Relaxed crystal structures

RhTe6I3 (R-3c), relaxed in r2SCAN+D4:
{"group": "R-3c", "cell": {"a": 15.551, "c": 10.005}, "sites": [["Rh", "6a", 0, 0, 0.25], ["Te", "36f", 0.0681, 0.1624, 0.0949], ["I", "18e", 0.7332, 0, 0.25]]}

LaTeI (Pnma), relaxed in r2SCAN+D4:
{"group": "Pnma", "cell": {"a": 8.527, "b": 5.063, "c": 9.843}, "sites": [["La", "4c", 0.2723, 0.25, 0.112], ["Te", "4c", 0.1477, 0.25, 0.4237], ["I", "4c", 0.0203, 0.25, 0.8404]]}

YTeI (C2/m), relaxed in r2SCAN+D4:
{"group": "C2/m", "cell": {"a": 22.096, "b": 6.11, "c": 8.761, "beta": 101.78}, "sites": [["Y", "2a", 0, 0, 0], ["Y", "4i", 0.598, 0, 0.7954], ["Y", "4i", 0.2004, 0, 0.1094], ["Te", "2b", 0, 0.5, 0], ["Te", "4i", 0.0997, 0, 0.8049], ["Te", "4i", 0.7, 0, 0.0906], ["I", "2d", 0, 0.5, 0.5], ["I", "4i", 0.1005, 0, 0.2975], ["I", "4i", 0.6977, 0, 0.6015]]}
